Relaxed structures: Fm-3m Pt(100) on Fm-3m Co2MnGa(100)

2 cells of Pt(100) on 1 of Co2MnGa(100), with [010] along [011]; the film is strained by +1.7% and +1.7% in the plane and −2.8% along its normal. The learned potential PET-MAD placed the film on the substrate, for up to three pairs of terminations. DFT then relaxed up to 6 Å on each side of the interface, with the rest of the substrate held and the rest of the film rigid, and the same atoms of each slab alone.

The interface (Co10Ga5Mn5Pt12), relaxed in r2SCAN+rVV10:
32
Lattice="4.0022 0 0 0 4.0022 0 0 0 38.4" pbc="T T F"
Co 2.001 0 7.185
Co 0 2.001 7.185
Mn 0 0 8.6
Ga 2.001 2.001 8.6
Co 2.001 0 10.015
Co 0 2.001 10.015
Ga 0 0 11.43
Mn 2.001 2.001 11.43
Co 2.001 0 12.845
Co 0 2.001 12.845
Mn 0 0 14.26
Ga 2.001 2.001 14.26
Co 2.001 0 15.681
Co 0 2.001 15.681
Ga 4.001 0 17.094
Mn 2.001 2.001 17.099
Co 2 0.001 18.526
Co 4.001 2.002 18.526
Mn 4.001 0.001 19.934
Ga 2 2.002 19.942
Pt 1.999 0.001 21.622
Pt 4 2.002 21.622
Pt 3.999 0.001 23.629
Pt 1.998 2.002 23.624
Pt 1.998 0.001 25.527
Pt 3.999 2.002 25.527
Pt 3.998 0.001 27.398
Pt 1.997 2.002 27.398
Pt 1.999 0.001 29.305
Pt 4 2.002 29.305
Pt 4 0.002 31.163
Pt 1.999 2.003 31.163

The strained slab of Fm-3m Pt(100) alone (Pt12), relaxed in r2SCAN+rVV10:
12
Lattice="4.0022 0 0 0 4.0022 0 0 0 23.04" pbc="T T F"
Pt 1.996 0.003 6.862
Pt 3.997 2.004 6.862
Pt 3.997 0.003 8.697
Pt 1.996 2.004 8.697
Pt 1.995 0.003 10.576
Pt 3.997 2.004 10.576
Pt 3.997 0.003 12.472
Pt 1.996 2.004 12.472
Pt 1.997 0.002 14.377
Pt 3.998 2.003 14.377
Pt 3.998 0.003 16.236
Pt 1.997 2.004 16.236

The interface (Co10Ga5Mn5Pt12), relaxed in r2SCAN+rVV10:
32
Lattice="4.0022 0 0 0 4.0022 0 0 0 38.4" pbc="T T F"
Ga 0 0 7.256
Mn 2.001 2.001 7.256
Co 2.001 0 8.671
Co 0 2.001 8.671
Mn 0 0 10.086
Ga 2.001 2.001 10.086
Co 2.001 0 11.501
Co 0 2.001 11.501
Ga 0 0 12.916
Mn 2.001 2.001 12.916
Co 2.001 0 14.331
Co 0 2.001 14.331
Mn 0 0 15.736
Ga 2.001 2.001 15.737
Co 2.001 0 17.157
Co 0 2.001 17.157
Ga 0 0 18.541
Mn 2.001 2.001 18.566
Co 2.001 0 20.087
Co 0 2.001 20.087
Pt 0 0 21.703
Pt 2.001 2.001 21.686
Pt 2.001 0 23.663
Pt 0 2.001 23.663
Pt 0 0 25.578
Pt 2.001 2.001 25.576
Pt 2.001 0 27.462
Pt 0 2.001 27.462
Pt 0.002 0 29.367
Pt 2.003 2.001 29.367
Pt 2.003 0.001 31.226
Pt 0.002 2.002 31.226
